Relaxed structures from a DFT study of the ligand transfer F* + SiCl4 → Cl* + SiFCl3, which hands Cl to a top Al atom (originally bonded to 3 O and 3 F; already with 1 Cl in place of as many F) on fluorinated α-Al2O3(0001), with 15.3 F per nm²

They can include metastable forms and reference structures, such as a clean host or a free molecule. Learned potentials proposed many of the starting structures, and made any amorphous part.

A slab (Al42Cl5F41O42Si), relaxed in r2SCAN+rVV10 with the first 28 atoms held:
131
Lattice="12.5758 0 0 -6.2879 10.891 0 0 0 25" pbc="T T F"
F 10.91 0.639 6
F 1.387 1.123 6.001
F 3.873 1.349 6.001
F 6.419 2.195 6.001
F 9.472 2.679 6
F -0.618 2.905 6
F 1.928 3.751 6
F 4.981 4.235 6
F 7.466 4.461 6
F -2.563 5.307 6
F 0.489 5.791 6
F 2.975 6.017 6
F 5.521 6.863 6
F -4.002 7.347 6
F -1.516 7.573 6
F 1.03 8.419 6.001
F 4.082 8.903 6
F 6.568 9.129 6
F -3.462 9.975 6
F -0.409 10.459 6
F 2.077 10.684 6
Al 5.391 1.038 6.824
Al 0.899 2.593 6.824
Al 8.984 4.149 6.824
Al 4.492 5.705 6.824
Al 0.001 7.261 6.824
Al -4.491 8.817 6.824
Al 3.594 10.373 6.824
Al 0.899 9.854 7.149
Al 2.695 0.518 7.156
Al 10.781 2.074 7.155
Al 6.289 3.632 7.151
Al 1.796 5.185 7.152
Al -2.694 6.744 7.154
Al 5.39 8.298 7.153
O 4.279 0.076 8.065
O 6.779 0.559 8.061
O 9.605 0.925 8.062
O -0.205 1.627 8.079
O 2.283 2.105 8.075
O 5.113 2.481 8.062
O 7.873 3.192 8.064
O 10.372 3.668 8.064
O 0.624 4.033 8.064
O 3.381 4.741 8.063
O 5.881 5.225 8.063
O 8.706 5.596 8.066
O -1.11 6.298 8.064
O 1.387 6.778 8.062
O 4.213 7.145 8.061
O 6.974 7.861 8.069
O -3.104 8.34 8.069
O -0.276 8.701 8.059
O 2.481 9.412 8.06
O 4.981 9.889 8.068
O -4.769 10.262 8.08
Al 8.087 1.56 8.876
Al 3.594 3.111 8.878
Al -0.894 4.665 8.878
Al 7.184 6.229 8.881
Al 2.693 7.779 8.874
Al -1.789 9.335 8.876
Al 6.282 10.884 8.901
Al 5.395 1.039 9.42
Al 0.902 2.58 9.441
Al 8.982 4.157 9.422
Al 4.488 5.707 9.42
Al -0.001 7.258 9.42
Al -4.491 8.828 9.439
Al 3.589 10.369 9.42
O 8.362 0.116 10.234
O 11.181 0.49 10.232
O 3.879 1.681 10.232
O 6.697 2.043 10.236
O 9.189 2.522 10.233
O -0.624 3.226 10.237
O 2.208 3.594 10.241
O 4.711 4.081 10.237
O 7.466 4.789 10.24
O -2.287 5.156 10.239
O 0.211 5.627 10.237
O 2.963 6.33 10.232
O 5.796 6.707 10.233
O -1.52 7.893 10.234
O 1.303 8.26 10.232
O 3.793 8.727 10.219
O -0.672 10.288 10.217
O 1.119 0.946 10.311
O 8.297 7.196 10.252
O 6.558 9.452 10.264
O -3.182 9.827 10.264
Al 10.761 2.088 11.15
Al 0.906 9.854 11.148
Al 2.737 0.54 11.181
Al 6.295 3.638 11.158
Al 1.792 5.185 11.158
Al -2.691 6.746 11.165
Al 5.365 8.288 11.155
Al 8.075 1.557 11.472
Al 3.61 3.138 11.47
Al -0.9 4.669 11.473
Al 7.183 6.232 11.478
Al 2.682 7.772 11.466
Al -1.774 9.338 11.469
Al 6.228 10.888 11.516
F 7.044 0.399 12.293
F 9.585 1.244 12.304
F -0.534 1.501 12.301
F 2.602 1.988 12.315
F 5.119 2.811 12.306
F 7.602 3.03 12.304
F -1.951 3.529 12.295
F 0.614 4.347 12.305
F 3.111 4.599 12.304
F 6.16 5.072 12.309
F 8.698 5.926 12.317
F -1.38 6.135 12.31
F 1.647 6.625 12.301
F 4.189 7.433 12.293
F 6.657 7.682 12.317
F -2.784 8.181 12.32
F -0.261 9.012 12.298
F 2.215 9.249 12.295
F 5.108 9.731 12.253
F -2.155 10.859 12.265
Cl -4.762 10.393 12.937
Cl 9.255 2.954 15.257
Cl 1.883 10.728 15.297
Cl 11.415 0.451 15.364
Si 9.599 1.096 15.978
Cl 9.553 1.14 17.999

A slab (Al42Cl5F41O42Si), relaxed in r2SCAN+rVV10 with the first 28 atoms held:
131
Lattice="12.5758 0 0 -6.2879 10.891 0 0 0 25" pbc="T T F"
F 10.91 0.639 6
F 1.387 1.123 6.001
F 3.873 1.349 6.001
F 6.419 2.195 6.001
F 9.472 2.679 6
F -0.618 2.905 6
F 1.928 3.751 6
F 4.981 4.235 6
F 7.466 4.461 6
F -2.563 5.307 6
F 0.489 5.791 6
F 2.975 6.017 6
F 5.521 6.863 6
F -4.002 7.347 6
F -1.516 7.573 6
F 1.03 8.419 6.001
F 4.082 8.903 6
F 6.568 9.129 6
F -3.462 9.975 6
F -0.409 10.459 6
F 2.077 10.684 6
Al 5.391 1.038 6.824
Al 0.899 2.593 6.824
Al 8.984 4.149 6.824
Al 4.492 5.705 6.824
Al 0.001 7.261 6.824
Al -4.491 8.817 6.824
Al 3.594 10.373 6.824
Al 0.899 9.854 7.149
Al 2.695 0.518 7.156
Al 10.781 2.074 7.155
Al 6.289 3.632 7.15
Al 1.796 5.185 7.152
Al -2.694 6.744 7.153
Al 5.39 8.298 7.152
O 4.279 0.076 8.065
O 6.779 0.559 8.062
O 9.605 0.925 8.062
O -0.205 1.627 8.079
O 2.283 2.104 8.075
O 5.114 2.481 8.062
O 7.872 3.192 8.064
O 10.372 3.669 8.064
O 0.624 4.032 8.065
O 3.382 4.741 8.063
O 5.881 5.225 8.063
O 8.705 5.596 8.066
O -1.11 6.299 8.064
O 1.387 6.778 8.062
O 4.213 7.145 8.06
O 6.974 7.861 8.069
O -3.104 8.34 8.069
O -0.276 8.701 8.059
O 2.481 9.412 8.06
O 4.981 9.889 8.068
O -4.769 10.262 8.08
Al 8.087 1.56 8.876
Al 3.594 3.11 8.878
Al -0.894 4.666 8.879
Al 7.184 6.229 8.881
Al 2.693 7.779 8.874
Al -1.789 9.335 8.877
Al 6.282 10.884 8.9
Al 5.395 1.038 9.42
Al 0.901 2.58 9.442
Al 8.982 4.157 9.422
Al 4.488 5.707 9.419
Al -0.001 7.258 9.421
Al -4.491 8.828 9.439
Al 3.589 10.369 9.42
O 8.361 0.115 10.235
O 11.181 0.489 10.231
O 3.879 1.681 10.232
O 6.697 2.042 10.238
O 9.189 2.522 10.232
O -0.624 3.226 10.238
O 2.207 3.594 10.241
O 4.711 4.08 10.237
O 7.465 4.788 10.241
O -2.288 5.156 10.239
O 0.211 5.627 10.237
O 2.963 6.33 10.232
O 5.797 6.706 10.232
O -1.52 7.894 10.234
O 1.304 8.259 10.233
O 3.793 8.727 10.219
O -0.671 10.289 10.219
O 1.119 0.945 10.309
O 8.297 7.196 10.251
O 6.558 9.451 10.264
O -3.182 9.827 10.264
Al 2.736 0.54 11.18
Al 10.76 2.088 11.151
Al 6.296 3.638 11.159
Al 1.792 5.185 11.156
Al -2.691 6.747 11.164
Al 5.365 8.287 11.154
Al 0.907 9.853 11.151
Al 8.075 1.557 11.471
Al 3.61 3.138 11.469
Al -0.902 4.668 11.474
Al 7.184 6.232 11.477
Al 2.682 7.772 11.467
Al -1.774 9.338 11.469
Al 6.228 10.887 11.515
F 7.054 0.397 12.303
F 9.585 1.247 12.302
F -0.534 1.5 12.299
F 2.602 1.987 12.314
F 5.119 2.811 12.307
F 7.603 3.029 12.306
F -1.95 3.528 12.3
F 0.615 4.349 12.304
F 3.109 4.597 12.306
F 6.16 5.071 12.308
F 8.699 5.927 12.315
F -1.379 6.137 12.307
F 1.648 6.623 12.301
F 4.19 7.433 12.293
F 6.658 7.682 12.316
F -2.785 8.182 12.32
F -0.261 9.011 12.298
F 2.216 9.247 12.299
F 5.108 9.729 12.252
F -2.155 10.86 12.265
Cl -4.763 10.392 12.936
Cl 0.77 2.726 15.107
Cl 11.026 0.373 15.242
Si -0.05 1.279 16.254
Cl -4.925 10.803 16.731
Cl -0.79 2.1 17.947

A slab (Al42Cl2F40O42), relaxed in r2SCAN+rVV10 with the first 28 atoms held:
126
Lattice="12.5758 0 0 -6.2879 10.891 0 0 0 25" pbc="T T F"
F 10.91 0.639 6
F 1.387 1.123 6.001
F 3.873 1.349 6.001
F 6.419 2.195 6.001
F 9.472 2.679 6
F -0.618 2.905 6
F 1.928 3.751 6
F 4.981 4.235 6
F 7.466 4.461 6
F -2.563 5.307 6
F 0.489 5.791 6
F 2.975 6.017 6
F 5.521 6.863 6
F -4.002 7.347 6
F -1.516 7.573 6
F 1.03 8.419 6.001
F 4.082 8.903 6
F 6.568 9.129 6
F -3.462 9.975 6
F -0.409 10.459 6
F 2.077 10.684 6
Al 5.391 1.038 6.824
Al 0.899 2.593 6.824
Al 8.984 4.149 6.824
Al 4.492 5.705 6.824
Al 0.001 7.261 6.824
Al -4.491 8.817 6.824
Al 3.594 10.373 6.824
Al 6.291 3.631 7.146
Al 1.799 5.188 7.144
Al -2.697 6.742 7.147
Al 0.898 9.852 7.147
Al 2.67 0.51 7.162
Al 10.798 2.058 7.162
Al 5.396 8.322 7.163
O 9.572 0.931 8.042
O 2.311 2.134 8.043
O 6.978 7.827 8.046
O 4.279 0.079 8.071
O 6.771 0.551 8.075
O -0.203 1.639 8.089
O 5.126 2.483 8.064
O 7.876 3.187 8.077
O 10.372 3.66 8.082
O 0.633 4.053 8.057
O 3.385 4.754 8.066
O 5.88 5.212 8.063
O 8.712 5.58 8.066
O -1.109 6.304 8.067
O 1.388 6.785 8.07
O 4.215 7.149 8.073
O -3.1 8.323 8.06
O -0.28 8.709 8.074
O 2.466 9.413 8.07
O 4.969 9.897 8.085
O -4.778 10.248 8.085
Al 8.081 1.551 8.867
Al 3.607 3.123 8.867
Al -0.884 4.674 8.865
Al 7.192 6.21 8.866
Al 2.695 7.785 8.874
Al -1.814 9.331 8.871
Al 6.278 10.887 9.134
Al 5.4 1.04 9.409
Al 0.934 2.585 9.392
Al 8.989 4.14 9.431
Al 4.485 5.698 9.413
Al -0.005 7.273 9.43
Al -4.528 8.812 9.405
Al 3.588 10.386 9.402
O 11.097 0.497 10.204
O 1.153 1.006 10.207
O 3.893 1.688 10.223
O 6.699 2.046 10.242
O -0.571 3.256 10.219
O 2.219 3.615 10.234
O 4.706 4.078 10.246
O -2.28 5.147 10.24
O 5.803 6.673 10.222
O 8.298 7.168 10.232
O 3.804 8.764 10.245
O 6.566 9.386 10.231
O -3.214 9.815 10.222
O 8.345 0.115 10.269
O 9.214 2.493 10.287
O 7.471 4.767 10.252
O 0.217 5.649 10.254
O 2.984 6.353 10.256
O -1.53 7.902 10.251
O 1.296 8.273 10.261
O -0.721 10.319 10.275
Al 2.66 0.574 10.979
Al 10.904 2.052 10.977
Al 5.438 8.289 11.011
Al 6.281 3.639 11.164
Al 1.8 5.199 11.164
Al -2.704 6.737 11.153
Al 0.863 9.856 11.176
Al 8.064 1.558 11.46
Al 3.575 3.109 11.474
Al -0.902 4.674 11.47
Al 7.185 6.233 11.473
Al 2.711 7.808 11.477
Al -1.861 9.349 11.476
F -1.947 3.465 12.234
F 7.044 0.418 12.329
F 2.514 1.917 12.258
F 5.093 2.794 12.31
F 7.597 3.01 12.324
F 0.606 4.366 12.318
F 3.096 4.565 12.327
F 6.158 5.076 12.315
F 8.689 5.912 12.317
F -1.404 6.125 12.32
F 1.711 6.636 12.33
F 4.269 7.608 12.286
F 6.679 7.735 12.272
F -2.858 8.165 12.307
F -0.349 9.076 12.342
F 2.178 9.258 12.331
F -2.572 10.744 12.32
F -0.626 1.502 12.448
F 9.54 1.16 12.529
Al 10.901 0.969 13.728
Cl 5.047 9.847 14.01
Cl 10.608 2.241 15.325
